Relaxed point defects in Zn2Si2As3P (C2)

Each is one defect in a periodic cell, named by the atoms that it adds and removes. Nearby atoms may have rearranged, and its site needn't be the most stable one. Unless it was free, the lattice is the bulk crystal's, which may come from another functional.

One P vacancy (As18P5Si12Zn12, charge -3), loosely relaxed in r2SCAN+rVV10:
47
Lattice="-3.5347 8.3092 -4.9325 3.5347 8.3092 4.9325 5.005 0 -9.838" pbc="T T T"
As 2.685 9.696 -11.134
As 2.695 4.251 -10.939
Zn 0.758 8.35 -10.519
As 4.95 6.947 -9.781
As 5.005 12.611 -9.8
As 5.025 1.642 -9.695
Zn 3.169 11.031 -9.173
As 1.315 6.974 -8.582
Zn 3.178 5.284 -8.478
Si 5.571 8.356 -7.994
Si 5.567 13.917 -7.885
Si 5.252 3.061 -7.649
P 3.757 9.596 -7.386
P 3.757 15.183 -7.384
Si 2.247 3.068 -7.129
Si 1.947 13.919 -6.876
Si 1.94 8.36 -6.777
Zn 4.317 5.323 -6.227
As 6.2 6.98 -6.184
As 0.137 9.778 -6.232
Zn -1.758 8.364 -5.561
Zn 4.348 11.028 -5.6
As 2.497 1.647 -5.084
As 2.547 6.955 -4.981
As 2.508 12.605 -4.968
Zn 0.679 5.468 -4.333
Zn 6.766 8.353 -4.252
Zn 0.693 11.088 -4.235
As 4.822 4.249 -3.818
As -1.148 6.951 -3.641
As 4.831 9.692 -3.636
As -1.193 12.45 -3.547
Si 3.046 2.848 -3.137
Si 3.016 8.328 -3.109
Si 3.015 13.949 -3.052
P 1.254 4.079 -2.465
P 1.252 9.592 -2.465
P 1.252 15.23 -2.47
Si -0.511 13.95 -1.879
Si -0.54 2.848 -1.795
Si -0.508 8.325 -1.817
As 3.69 12.447 -1.382
As 3.654 6.953 -1.288
Zn 1.806 11.087 -0.692
Zn 1.821 5.473 -0.597
Zn 4.263 8.373 0.625
As 2.366 9.78 1.301

One P vacancy (As18P5Si12Zn12, charge +1), loosely relaxed in r2SCAN+rVV10:
47
Lattice="-3.5347 8.3092 -4.9325 3.5347 8.3092 4.9325 5.005 0 -9.838" pbc="T T T"
As 2.578 9.746 -11.14
Zn 0.773 8.261 -10.518
As 4.995 1.514 -9.807
Zn 3.162 5.726 -9.402
Zn 3.227 11.028 -9.201
As 1.348 12.453 -8.581
As 1.336 6.959 -8.523
Si 5.549 8.401 -7.988
Si 5.552 13.901 -7.961
Si 5.326 2.896 -7.913
P 3.755 9.634 -7.383
P 3.756 15.136 -7.383
Si 2.179 2.893 -6.853
Si 1.962 8.4 -6.778
Si 1.96 13.9 -6.803
As 0.229 4.175 -6.233
As 6.174 6.959 -6.243
As 0.104 9.735 -6.214
As 6.163 12.451 -6.184
Zn -1.737 8.272 -5.598
Zn 4.286 11.026 -5.565
Zn 4.349 5.722 -5.365
As 2.517 1.513 -4.961
As 2.448 7.099 -4.881
As 2.481 12.57 -4.92
Zn 0.676 5.497 -4.258
Zn 0.658 11.067 -4.26
Zn 6.74 8.263 -4.247
As -1.167 6.96 -3.648
As 4.93 9.744 -3.625
Si 3.024 2.818 -3.072
Si 3.058 8.42 -3.014
Si 3.04 13.888 -3.041
P 1.252 4.087 -2.465
P 1.252 9.671 -2.464
P 1.252 15.163 -2.463
Si -0.519 2.816 -1.859
Si -0.555 8.422 -1.913
Si -0.536 13.889 -1.887
As 3.673 6.959 -1.279
Zn 1.83 5.494 -0.671
Zn 1.845 11.067 -0.669
As 0.062 7.1 -0.048
As 0.026 12.571 -0.007
Zn 4.245 8.271 0.67
As 2.276 4.174 1.307
As 2.403 9.733 1.282

One P vacancy (As18P5Si12Zn12, charge -1), loosely relaxed in r2SCAN+rVV10:
47
Lattice="-3.5347 8.3092 -4.9325 3.5347 8.3092 4.9325 5.005 0 -9.838" pbc="T T T"
As 2.535 9.874 -11.258
As 2.711 4.204 -11.015
Zn 0.826 8.283 -10.491
As 4.874 7.026 -9.814
As 4.962 12.603 -9.806
Zn 3.154 11.04 -9.216
Zn 3.534 4.928 -8.616
As 1.522 6.799 -8.552
Si 5.449 3.147 -8.171
Si 5.523 8.363 -7.998
Si 5.552 13.915 -7.898
P 3.756 9.647 -7.399
P 3.747 15.177 -7.378
Si 1.981 8.36 -6.825
Si 1.947 13.923 -6.835
Si 2.082 3.191 -6.693
As 6.055 6.87 -6.234
As 0.148 9.71 -6.225
Zn 4.068 5.327 -5.8
Zn -1.73 8.29 -5.614
Zn 4.365 11.044 -5.594
As 2.521 1.555 -4.951
As 2.555 12.593 -4.96
As 2.521 7.093 -4.919
Zn 6.704 8.302 -4.258
Zn 0.79 11.042 -4.285
Zn 0.682 5.565 -4.235
As 4.82 4.191 -3.702
As -1.033 12.525 -3.731
As -1.193 6.988 -3.627
As 4.959 9.869 -3.543
Si 3.028 2.822 -3.046
Si 3.101 8.456 -3.041
Si 3.055 13.936 -3.048
P 1.244 4.086 -2.464
P 1.24 9.621 -2.463
P 1.254 15.196 -2.483
Si -0.547 2.815 -1.903
Si -0.609 8.431 -1.869
Si -0.535 13.922 -1.897
As 3.664 6.988 -1.302
As 3.554 12.527 -1.224
Zn 1.764 5.588 -0.687
Zn 1.721 11.059 -0.669
As 0.01 1.514 -0.036
Zn 4.255 8.319 0.65
As 2.355 9.717 1.26

One P vacancy (As18P5Si12Zn12, charge -2, atomic moments summing to 0.5 μB), loosely relaxed in r2SCAN+rVV10:
47
Lattice="-3.5347 8.3092 -4.9325 3.5347 8.3092 4.9325 5.005 0 -9.838" pbc="T T T"
As 2.581 9.808 -11.237
As 2.742 4.307 -10.976
Zn 0.845 8.233 -10.465
As 4.817 7.026 -9.841
As 4.924 12.629 -9.823
Zn 3.132 11.047 -9.225
As 1.594 6.746 -8.561
Si 5.523 3.052 -8.08
Si 5.542 8.4 -8.075
Si 5.55 13.908 -7.912
Zn 3.538 4.406 -7.674
P 3.769 9.655 -7.418
P 3.749 15.19 -7.394
Si 1.868 2.944 -6.852
Si 1.98 8.362 -6.869
Si 1.946 13.944 -6.833
As 6.215 7.045 -6.25
As 0.157 9.75 -6.287
Zn 4.306 5.662 -5.657
Zn -1.711 8.31 -5.653
Zn 4.401 11.101 -5.653
As 2.526 1.54 -4.999
As 2.563 12.616 -4.977
As 2.444 7.079 -4.941
Zn 0.647 5.511 -4.296
Zn 0.776 11.087 -4.332
Zn 6.769 8.371 -4.238
As 4.831 4.241 -3.713
As -1.194 6.986 -3.664
As 4.822 9.743 -3.65
As -1.052 12.546 -3.719
Si 3.014 2.863 -3.117
Si 2.997 8.4 -3.082
Si 3.089 13.95 -3.074
P 1.232 4.099 -2.489
P 1.208 9.653 -2.509
P 1.281 15.199 -2.516
Si -0.577 2.864 -1.899
Si -0.57 8.41 -1.881
Si -0.509 13.953 -1.909
As 3.629 6.988 -1.306
As 3.502 12.482 -1.274
Zn 1.713 5.596 -0.683
Zn 1.658 11.073 -0.688
As 0.053 1.553 -0.043
Zn 4.25 8.343 0.635
As 2.366 9.77 1.234

One As vacancy (As17P6Si12Zn12, charge -3), loosely relaxed in r2SCAN+rVV10:
47
Lattice="-3.5347 8.3092 -4.9325 3.5347 8.3092 4.9325 5.005 0 -9.838" pbc="T T T"
As 2.641 4.229 -11.142
Zn 1.197 8.988 -10.586
As 4.868 12.48 -9.832
Zn 2.996 10.377 -9.577
Zn 3.196 5.591 -9.157
As 1.301 7.093 -8.685
As 1.501 12.417 -8.595
Si 5.561 8.337 -7.952
Si 5.525 13.941 -7.999
Si 5.482 2.471 -7.696
P 3.744 4.056 -7.431
P 3.783 9.596 -7.386
P 3.86 15.298 -7.288
Si 1.934 2.91 -6.782
Si 1.987 8.352 -6.804
Si 2.038 13.978 -6.821
As 0.096 4.265 -6.196
As 6.19 6.923 -6.177
As 0.143 9.73 -6.226
Zn 4.315 5.439 -5.598
Zn -1.754 8.28 -5.587
Zn 4.316 11.068 -5.617
As 2.483 1.555 -4.933
As 2.524 7.018 -4.92
As 2.504 12.614 -4.942
Zn 0.644 5.613 -4.19
Zn 6.796 8.294 -4.246
Zn 0.689 11.072 -4.243
As 4.901 9.745 -3.627
As -1.268 12.357 -3.551
As -1.202 7.089 -3.522
Si 3.074 2.89 -3.065
Si 3.071 8.378 -3.054
Si 3.068 13.972 -3.08
P 1.255 4.111 -2.453
P 1.291 9.6 -2.501
P 1.23 15.142 -2.459
Si -0.545 2.846 -1.89
Si -0.544 13.832 -1.871
Si -0.725 8.763 -1.695
As 3.668 6.93 -1.27
Zn 1.771 11.082 -0.73
Zn 1.77 5.471 -0.571
As 0.004 1.542 -0.031
As 0.016 7.1 -0.035
Zn 4.234 8.297 0.677
As 2.361 9.746 1.265

One As vacancy (As17P6Si12Zn12, charge +1), loosely relaxed in r2SCAN+rVV10:
47
Lattice="-3.5347 8.3092 -4.9325 3.5347 8.3092 4.9325 5.005 0 -9.838" pbc="T T T"
As 2.646 4.19 -11.107
Zn 0.672 8.207 -10.467
As 5.023 1.476 -9.811
Zn 3.298 5.476 -9.139
Zn 3.26 11.23 -8.967
As 1.412 6.939 -8.558
Si 5.573 8.388 -8.002
Si 5.566 13.907 -7.968
Si 5.659 2.638 -7.81
P 3.828 4.001 -7.356
P 3.754 9.61 -7.409
P 3.789 15.203 -7.421
Si 1.983 2.845 -6.804
Si 1.952 8.394 -6.79
Si 1.965 13.977 -6.788
As 0.153 4.217 -6.217
As 6.158 6.98 -6.211
As 0.117 9.745 -6.209
Zn 4.279 5.54 -5.652
Zn -1.759 8.272 -5.646
Zn 4.304 11.065 -5.611
As 2.507 12.601 -4.957
As 2.55 1.525 -4.927
As 2.487 7.062 -4.924
Zn 0.703 5.544 -4.254
Zn 6.712 8.323 -4.27
Zn 0.688 11.12 -4.271
As 4.85 4.264 -3.653
As -1.181 7.005 -3.645
As 4.836 9.742 -3.632
Si 3.053 13.909 -3.081
Si 3.06 2.855 -3.045
Si 2.995 8.392 -3.046
P 1.245 4.089 -2.482
P 1.182 9.663 -2.483
P 1.261 15.147 -2.493
Si -0.668 8.483 -1.888
Si -0.551 13.927 -1.893
Si -0.522 2.838 -1.841
As 3.634 6.988 -1.267
Zn 1.784 5.501 -0.695
Zn 1.84 11.056 -0.709
As -0.032 7.105 -0.044
As 0.032 12.58 -0.04
Zn 4.251 8.302 0.68
As 2.313 4.18 1.31
As 2.397 9.762 1.285

One As vacancy (As17P6Si12Zn12, charge -1), loosely relaxed in r2SCAN+rVV10:
47
Lattice="-3.5347 8.3092 -4.9325 3.5347 8.3092 4.9325 5.005 0 -9.838" pbc="T T T"
As 2.631 4.206 -11.128
Zn 1.131 8.973 -10.964
As 4.974 1.507 -9.847
As 4.972 12.546 -9.822
Zn 3.325 10.586 -9.571
Zn 3.151 5.622 -9.187
As 1.32 7.185 -8.768
As 1.485 12.36 -8.667
Si 5.552 13.955 -7.958
Si 5.6 8.33 -7.938
Si 5.281 2.595 -7.737
P 3.635 4.129 -7.432
P 3.785 9.589 -7.431
P 3.825 15.258 -7.335
Si 2.04 13.902 -6.852
Si 1.875 2.919 -6.771
Si 1.973 8.367 -6.827
As 0.102 4.359 -6.208
As 6.177 6.92 -6.166
As 0.136 9.727 -6.204
Zn 4.29 5.461 -5.596
Zn -1.751 8.271 -5.556
Zn 4.293 11.055 -5.624
As 2.552 1.532 -4.97
As 2.514 7.043 -4.924
As 2.475 12.582 -4.935
Zn 0.652 5.657 -4.166
Zn 6.717 8.294 -4.245
Zn 0.661 11.03 -4.194
As 4.825 9.743 -3.603
As -1.303 12.287 -3.474
As -1.199 7.145 -3.443
Si 3.079 2.852 -3.071
Si 3.075 14.012 -3.145
Si 3.009 8.351 -3.019
P 1.264 4.1 -2.474
P 1.237 15.15 -2.461
P 1.241 9.622 -2.387
Si -0.531 2.848 -1.873
Si -0.551 13.845 -1.864
Si -0.648 8.617 -1.499
As 3.673 6.863 -1.29
Zn 1.842 11.129 -0.689
Zn 1.834 5.362 -0.561
As 0.1 6.991 0.05
Zn 4.272 8.259 0.647
As 2.404 9.745 1.271

One As vacancy (As17P6Si12Zn12, charge -2, atomic moments summing to 0.5 μB), relaxed in r2SCAN+rVV10:
47
Lattice="-3.5347 8.3092 -4.9325 3.5347 8.3092 4.9325 5.005 0 -9.838" pbc="T T T"
As 2.629 4.216 -11.132
Zn 1.235 9.103 -10.844
As 4.896 12.499 -9.818
Zn 3.155 10.42 -9.636
Zn 3.135 5.635 -9.183
As 1.28 7.168 -8.743
As 1.508 12.389 -8.618
Si 5.527 13.943 -7.975
Si 5.592 8.327 -7.934
Si 5.302 2.593 -7.75
P 3.646 4.134 -7.436
P 3.786 9.588 -7.431
P 3.857 15.297 -7.292
Si 1.886 2.917 -6.772
Si 1.981 8.356 -6.823
Si 2.047 13.953 -6.827
As 0.08 4.311 -6.195
As 6.183 6.916 -6.158
As 0.142 9.728 -6.217
Zn 4.306 5.444 -5.582
Zn -1.749 8.28 -5.564
Zn 4.292 11.058 -5.63
As 2.546 1.548 -4.964
As 2.524 7.028 -4.926
As 2.475 12.593 -4.932
Zn 0.653 5.636 -4.181
Zn 6.764 8.292 -4.238
Zn 0.667 11.029 -4.21
As 4.868 9.744 -3.617
As -1.201 7.106 -3.48
As -1.292 12.297 -3.49
Si 3.084 2.878 -3.07
Si 3.07 13.991 -3.11
Si 3.048 8.358 -3.039
P 1.263 4.106 -2.464
P 1.23 15.142 -2.453
P 1.274 9.596 -2.435
Si -0.54 2.854 -1.888
Si -0.551 13.832 -1.856
Si -0.632 8.62 -1.573
As 3.674 6.9 -1.27
Zn 1.792 11.101 -0.697
Zn 1.827 5.386 -0.556
As -0.02 1.534 -0.029
As 0.081 7.006 0.033
Zn 4.276 8.286 0.665
As 2.394 9.741 1.268

One As vacancy (As17P6Si12Zn12, charge -4, atomic moments summing to 0.5 μB), loosely relaxed in r2SCAN+rVV10:
47
Lattice="-3.5347 8.3092 -4.9325 3.5347 8.3092 4.9325 5.005 0 -9.838" pbc="T T T"
Si 2.203 10.685 -12.436
As 2.652 4.222 -11.148
Zn 1.269 8.753 -10.646
As 4.899 12.524 -9.847
Zn 3.021 10.565 -9.641
Zn 3.277 5.532 -9.121
As 1.349 7.03 -8.644
As 1.432 12.417 -8.603
Si 5.531 8.319 -8.002
Si 5.54 13.942 -8.02
P 3.816 3.996 -7.401
P 3.756 9.616 -7.436
P 3.817 15.239 -7.316
Si 1.982 2.902 -6.783
Si 1.985 8.363 -6.802
Si 2.014 13.942 -6.829
As 0.112 4.245 -6.191
As 6.191 6.95 -6.191
As 0.142 9.727 -6.201
Zn 4.305 5.455 -5.617
Zn -1.762 8.266 -5.563
Zn 4.331 11.058 -5.638
As 2.57 1.513 -4.943
As 2.524 7.052 -4.906
As 2.518 12.602 -4.941
Zn 0.634 5.624 -4.194
Zn 6.829 8.312 -4.25
Zn 0.704 11.071 -4.195
As 4.913 9.747 -3.634
As -1.212 7.097 -3.497
Si 3.052 2.859 -3.056
Si 3.068 13.962 -3.076
Si 3.019 8.451 -3.045
P 1.243 4.095 -2.46
P 1.189 9.568 -2.458
P 1.251 15.172 -2.473
Si -0.535 2.812 -1.856
Si -0.528 13.871 -1.896
Si -1.168 8.934 -1.687
As 3.655 6.938 -1.306
Zn 1.759 11.063 -0.745
Zn 1.734 5.523 -0.593
As -0.057 7.151 -0.097
As 0.062 1.569 0.054
Zn 4.259 8.305 0.643
As 2.357 9.735 1.266
As 2.288 4.106 1.352

One Zn vacancy (As18P6Si12Zn11, charge -2), loosely relaxed in r2SCAN+rVV10:
47
Lattice="-3.5347 8.3092 -4.9325 3.5347 8.3092 4.9325 5.005 0 -9.838" pbc="T T T"
As 2.632 4.211 -11.129
As 2.435 9.59 -11.126
As 5.004 1.526 -9.82
As 4.989 7.062 -9.842
As 4.973 12.566 -9.844
Zn 3.139 10.986 -9.252
Zn 3.1 5.601 -9.144
As 1.241 7.136 -8.733
Si 5.557 8.393 -7.974
Si 5.487 13.928 -7.972
Si 5.544 2.833 -7.916
P 3.735 4.115 -7.396
P 3.751 9.625 -7.381
P 3.803 15.193 -7.24
Si 1.943 8.346 -6.836
Si 2.012 13.928 -6.814
Si 1.978 2.842 -6.725
As 0.134 4.215 -6.22
As 6.189 6.991 -6.172
As 0.144 9.752 -6.206
Zn 4.313 5.528 -5.589
Zn -1.726 8.303 -5.601
Zn 4.305 11.067 -5.586
As 2.702 1.466 -4.957
As 2.503 7.063 -4.922
As 2.499 12.596 -4.911
Zn 0.693 5.533 -4.248
Zn 0.697 11.076 -4.239
Zn 6.772 8.26 -4.132
As 4.866 4.19 -3.627
As -1.18 6.959 -3.638
As 4.89 9.751 -3.611
Si 3.019 2.829 -3.079
Si 3.103 13.967 -3.072
Si 3.051 8.392 -3.043
P 1.249 4.095 -2.451
P 1.243 9.622 -2.454
P 1.265 15.164 -2.464
Si -0.544 2.853 -1.859
Si -0.602 8.431 -1.864
Si -0.531 13.927 -1.867
As 3.693 6.97 -1.272
Zn 1.804 5.551 -0.671
Zn 1.804 11.08 -0.678
Zn 4.35 8.347 0.659
As 2.354 4.209 1.295
As 2.408 9.741 1.279

One Zn vacancy (As18P6Si12Zn11, charge -1, atomic moments summing to 0.6 μB), loosely relaxed in r2SCAN+rVV10:
47
Lattice="-3.5347 8.3092 -4.9325 3.5347 8.3092 4.9325 5.005 0 -9.838" pbc="T T T"
As 2.627 4.209 -11.13
As 2.409 9.652 -11.1
As 4.981 12.563 -9.854
As 4.992 1.52 -9.824
As 4.99 7.052 -9.84
Zn 3.098 5.605 -9.163
Zn 3.159 11.001 -9.22
As 1.239 7.164 -8.747
Si 5.577 8.386 -7.978
Si 5.479 13.919 -7.975
Si 5.52 2.848 -7.934
P 3.727 4.143 -7.404
P 3.77 9.625 -7.379
P 3.81 15.211 -7.235
Si 1.957 8.343 -6.833
Si 2.017 13.933 -6.798
Si 1.988 2.841 -6.746
As 0.139 4.213 -6.207
As 6.199 6.991 -6.175
As 0.149 9.749 -6.201
Zn 4.316 5.535 -5.588
Zn -1.728 8.303 -5.603
Zn 4.309 11.057 -5.584
As 2.69 1.47 -4.95
As 2.503 7.059 -4.919
As 2.5 12.586 -4.912
Zn 0.695 5.537 -4.247
Zn 0.698 11.066 -4.239
Zn 6.757 8.252 -4.132
As 4.89 4.212 -3.627
As -1.191 6.959 -3.643
As 4.872 9.744 -3.61
Si 3.055 2.837 -3.067
Si 3.123 13.95 -3.08
Si 3.02 8.39 -3.036
P 1.253 4.093 -2.466
P 1.287 15.162 -2.463
P 1.2 9.623 -2.441
Si -0.536 2.849 -1.86
Si -0.526 13.922 -1.873
Si -0.643 8.4 -1.849
As 3.684 6.969 -1.271
Zn 1.805 5.528 -0.676
Zn 1.802 11.078 -0.686
Zn 4.34 8.306 0.661
As 2.362 4.201 1.291
As 2.43 9.753 1.267

One Si vacancy (As18P6Si11Zn12, charge -4), loosely relaxed in r2SCAN+rVV10:
47
Lattice="-3.5347 8.3092 -4.9325 3.5347 8.3092 4.9325 5.005 0 -9.838" pbc="T T T"
As 2.631 9.853 -11.392
As 2.671 4.188 -11.144
Zn 0.906 8.397 -10.552
As 4.937 12.634 -9.867
As 5.099 1.726 -9.674
Zn 3.16 10.935 -9.303
Zn 3.215 5.436 -9.057
As 1.352 6.994 -8.573
Si 5.549 8.349 -7.979
Si 5.553 13.915 -7.986
P 3.824 3.934 -7.396
P 3.766 9.628 -7.388
P 3.78 15.197 -7.386
Si 1.978 2.966 -6.783
Si 1.963 8.402 -6.78
Si 2 13.929 -6.817
As 6.19 6.973 -6.187
As 0.143 9.769 -6.184
Zn 4.279 5.459 -5.711
Zn -1.836 8.399 -5.557
Zn 4.337 11.067 -5.576
As 2.501 1.534 -4.94
As 2.521 7.051 -4.92
As 2.514 12.609 -4.917
Zn 6.882 8.398 -4.301
Zn 0.686 5.526 -4.236
Zn 0.601 11.183 -4.19
As 4.89 4.189 -3.662
As -1.16 6.985 -3.629
As 4.894 9.75 -3.592
Si 3.043 2.849 -3.057
Si 3.036 8.405 -3.05
Si 3.041 13.974 -3.044
P 1.245 4.07 -2.453
P 1.209 9.59 -2.473
P 1.283 15.239 -2.436
Si -0.521 13.925 -1.997
Si -0.508 2.734 -1.827
Si -0.623 8.381 -1.774
As 3.674 6.947 -1.293
As 3.586 12.519 -1.265
Zn 1.7 11.08 -0.707
Zn 1.901 5.402 -0.548
As 0.036 6.975 0.017
Zn 4.235 8.312 0.669
As 2.336 9.748 1.237
As 2.182 4.087 1.44

One Si vacancy (As18P6Si11Zn12, charge -3, atomic moments summing to 0.6 μB), relaxed in r2SCAN+rVV10:
47
Lattice="-3.5347 8.3092 -4.9325 3.5347 8.3092 4.9325 5.005 0 -9.838" pbc="T T T"
As 2.695 9.946 -11.385
As 2.68 4.182 -11.139
Zn 0.888 8.467 -10.59
As 4.996 6.977 -9.819
As 4.953 12.623 -9.817
Zn 3.184 10.952 -9.254
Zn 3.173 5.439 -9.057
As 1.321 7.021 -8.616
Si 5.552 8.343 -7.983
Si 5.551 13.932 -7.953
P 3.815 3.977 -7.385
P 3.772 9.618 -7.375
P 3.777 15.23 -7.391
Si 1.983 2.98 -6.788
Si 1.964 8.387 -6.794
Si 1.999 13.93 -6.808
As 6.174 6.952 -6.186
As 0.132 9.738 -6.202
Zn 4.249 5.472 -5.678
Zn -1.862 8.371 -5.59
Zn 4.354 11.045 -5.572
As 2.498 1.549 -4.945
As 2.502 7.058 -4.911
As 2.524 12.589 -4.932
Zn 6.887 8.404 -4.316
Zn 0.677 5.539 -4.237
Zn 0.679 11.087 -4.22
As 4.891 4.191 -3.652
As -1.171 7.001 -3.626
As 4.911 9.742 -3.578
As -1.24 12.351 -3.532
Si 3.026 13.956 -3.061
Si 3.036 2.855 -3.047
Si 3.051 8.393 -3.04
P 1.226 4.073 -2.454
P 1.242 9.592 -2.459
P 1.25 15.197 -2.461
Si -0.539 13.885 -1.925
Si -0.515 2.719 -1.836
Si -0.597 8.408 -1.789
As 3.666 6.933 -1.272
As 3.59 12.529 -1.271
Zn 1.716 11.09 -0.702
Zn 1.812 5.416 -0.567
As 0.109 1.72 0.137
Zn 4.233 8.313 0.674
As 2.333 9.748 1.229

One interstitial P atom (As18P7Si12Zn12, charge +1), relaxed in r2SCAN+rVV10:
49
Lattice="-3.5347 8.3092 -4.9325 3.5347 8.3092 4.9325 5.005 0 -9.838" pbc="T T T"
As 2.636 4.231 -11.121
As 2.746 9.8 -11.127
Zn 0.838 8.43 -10.479
As 4.736 12.879 -9.595
Zn 3.25 5.52 -9.177
Zn 3.158 11.041 -9.094
As 1.395 6.985 -8.634
Si 5.598 2.838 -7.991
Si 5.544 8.36 -7.933
Si 5.525 14.115 -7.827
P 3.789 4.048 -7.43
P 3.766 9.61 -7.355
P 3.755 15.367 -7.312
Si 2.036 2.761 -6.878
Si 2.013 14.014 -6.869
Si 1.973 8.355 -6.829
As 0.22 4.186 -6.358
As 0.117 9.7 -6.324
As 6.192 6.937 -6.203
Zn 4.339 5.469 -5.663
Zn -1.714 8.278 -5.629
Zn 4.294 11.121 -5.632
As 2.498 12.651 -5.056
As 2.487 6.915 -5.028
As 2.517 1.548 -4.94
Zn 0.64 11.16 -4.512
Zn 6.783 8.301 -4.29
Zn 0.632 5.468 -4.229
As 4.871 4.225 -3.657
As 4.902 9.719 -3.748
As -1.136 7.011 -3.631
Si 3.156 8.255 -3.201
Si 3.074 13.968 -3.18
Si 3.033 2.882 -3.088
P 1.318 9.462 -2.828
P 1.283 15.171 -2.496
P 1.246 4.088 -2.449
P 1.75 11.465 -2.126
Si -0.496 13.92 -1.881
Si -0.525 2.856 -1.81
Si -0.462 8.399 -1.844
As 3.68 6.978 -1.32
Zn 1.82 5.549 -0.692
As 0.05 1.496 0.007
As 0.043 7.061 0.015
Zn 1.446 11.323 0.097
Zn 4.285 8.295 0.62
As 2.372 4.218 1.267
As 2.419 9.674 1.397

One interstitial P atom (As18P7Si12Zn12, charge +3), loosely relaxed in r2SCAN+rVV10:
49
Lattice="-3.5347 8.3092 -4.9325 3.5347 8.3092 4.9325 5.005 0 -9.838" pbc="T T T"
As 2.673 4.314 -11.141
As 2.61 9.73 -11.125
Zn 0.742 8.331 -10.522
As 5 1.524 -9.774
As 4.971 12.591 -9.84
Zn 3.167 11.088 -9.21
Zn 3.271 5.664 -9.035
As 1.27 7.016 -8.54
Si 5.575 8.295 -8.038
Si 5.442 13.998 -8.038
Si 5.57 2.87 -7.938
P 3.705 9.469 -7.583
P 3.702 15.243 -7.384
P 3.791 4.118 -7.337
Si 1.97 13.944 -6.826
Si 1.985 2.907 -6.71
Si 1.917 8.358 -6.738
As 6.12 6.95 -6.206
As 0.126 9.741 -6.169
Zn 4.625 10.557 -5.899
Zn 4.293 5.528 -5.524
Zn -1.739 8.322 -5.526
As 2.491 1.518 -4.883
As 2.472 7.019 -4.896
As 2.423 12.704 -4.791
Zn 6.749 8.298 -4.317
P 4.717 12.221 -4.263
Zn 0.684 5.497 -4.218
Zn 0.684 10.997 -4.2
As 4.858 4.177 -3.6
As -1.175 6.932 -3.612
As -1.13 12.52 -3.635
As 4.844 9.689 -3.52
Si 3.022 2.83 -3.014
Si 2.942 8.321 -3.017
Si 2.943 14.071 -2.9
P 1.219 4.072 -2.444
P 1.223 9.616 -2.408
P 1.158 15.274 -2.379
Si -0.577 8.38 -1.864
Si -0.516 2.761 -1.839
Si -0.572 13.938 -1.847
As 3.68 6.952 -1.22
As 3.609 12.518 -1.248
Zn 1.825 5.471 -0.683
Zn 1.763 11.068 -0.647
As 0.045 7.014 -0.069
Zn 4.221 8.336 0.703
As 2.334 9.743 1.291

One interstitial P atom (As18P7Si12Zn12, charge -1), relaxed in r2SCAN+rVV10:
49
Lattice="-3.5347 8.3092 -4.9325 3.5347 8.3092 4.9325 5.005 0 -9.838" pbc="T T T"
As 2.735 4.109 -11.114
As 2.564 9.755 -10.969
Zn 0.711 8.293 -10.471
As 4.971 7.054 -9.826
As 4.966 12.631 -9.826
P 4.037 1.895 -9.156
Zn 3.212 5.479 -9.129
Zn 3.232 11.107 -9.095
As 1.325 6.93 -8.57
Si 5.583 8.418 -7.985
Si 5.536 13.881 -7.912
Si 5.278 2.901 -7.682
P 3.827 9.651 -7.373
P 3.723 15.061 -7.242
P 3.636 4.316 -7.113
Si 2.027 8.427 -6.863
Si 1.888 2.929 -6.725
Si 1.903 13.869 -6.717
As 0.186 9.724 -6.303
As 6.222 7.073 -6.161
Zn -1.657 8.07 -5.782
Zn 4.352 11.021 -5.548
Zn 4.303 5.751 -5.422
As 2.458 1.538 -4.916
As 2.464 7.212 -4.908
As 2.451 12.462 -4.916
Zn 0.649 5.722 -4.393
Zn 0.537 11.034 -4.268
Zn 6.641 8.155 -4.006
As 4.899 4.24 -3.625
As -1.271 7.026 -3.623
As 4.743 9.732 -3.515
Si 3.04 2.912 -3.102
Si 3.019 13.859 -3.114
Si 2.896 8.439 -2.959
P 1.294 4.292 -2.695
P 1.21 15.06 -2.582
P 1.084 9.648 -2.459
Si -0.396 2.917 -2.158
Si -0.612 13.901 -1.891
Si -0.661 8.415 -1.826
As 3.6 6.941 -1.25
As 3.556 12.549 -1.265
Zn 1.727 5.481 -0.691
Zn 1.684 11.111 -0.748
As 0.873 1.862 -0.584
Zn 4.207 8.3 0.66
As 2.346 9.762 1.129
As 2.164 4.128 1.318

One interstitial P atom (As18P7Si12Zn12, charge -3), loosely relaxed in r2SCAN+rVV10:
49
Lattice="-3.5347 8.3092 -4.9325 3.5347 8.3092 4.9325 5.005 0 -9.838" pbc="T T T"
As 2.688 4.064 -11
As 2.553 9.763 -11.049
Zn 0.722 8.292 -10.478
As 4.988 7.055 -9.836
Zn 3.233 11.071 -9.139
Zn 3.266 5.487 -9.037
P 3.687 2.118 -8.764
As 1.343 6.928 -8.577
As 1.375 12.533 -8.524
Si 5.618 8.416 -7.995
Si 5.538 13.825 -7.872
Si 5.329 3.059 -7.697
P 3.816 9.595 -7.399
P 3.722 15.065 -7.278
Si 2.24 2.879 -7.006
P 3.834 4.551 -6.951
Si 2.008 8.399 -6.828
Si 1.916 13.862 -6.705
As 0.123 9.691 -6.278
As 6.383 7.198 -6.123
Zn -1.693 8.035 -5.729
Zn 4.304 10.909 -5.513
Zn 4.479 5.936 -5.273
As 2.497 1.571 -4.994
As 2.353 7.039 -4.941
As 2.467 12.46 -4.911
Zn 0.592 5.494 -4.435
Zn 0.559 11.022 -4.275
Zn 6.494 8.261 -3.932
As -1.238 6.919 -3.608
As 4.467 9.589 -3.483
Si 3.014 2.862 -3.101
Si 3.067 13.825 -3.094
Si 2.744 8.252 -3.013
P 1.26 4.202 -2.619
P 1.277 15.075 -2.596
P 1.064 9.603 -2.453
Si -0.389 2.823 -1.966
Si -0.537 13.944 -1.871
Si -0.685 8.397 -1.842
As 3.734 12.393 -1.399
As 3.584 6.904 -1.241
Zn 1.805 11.073 -0.778
Zn 1.738 5.457 -0.674
As 0.777 1.754 -0.352
As 0.024 12.591 -0.002
Zn 4.259 8.335 0.619
As 2.395 9.78 1.183
As 2.244 4.177 1.343
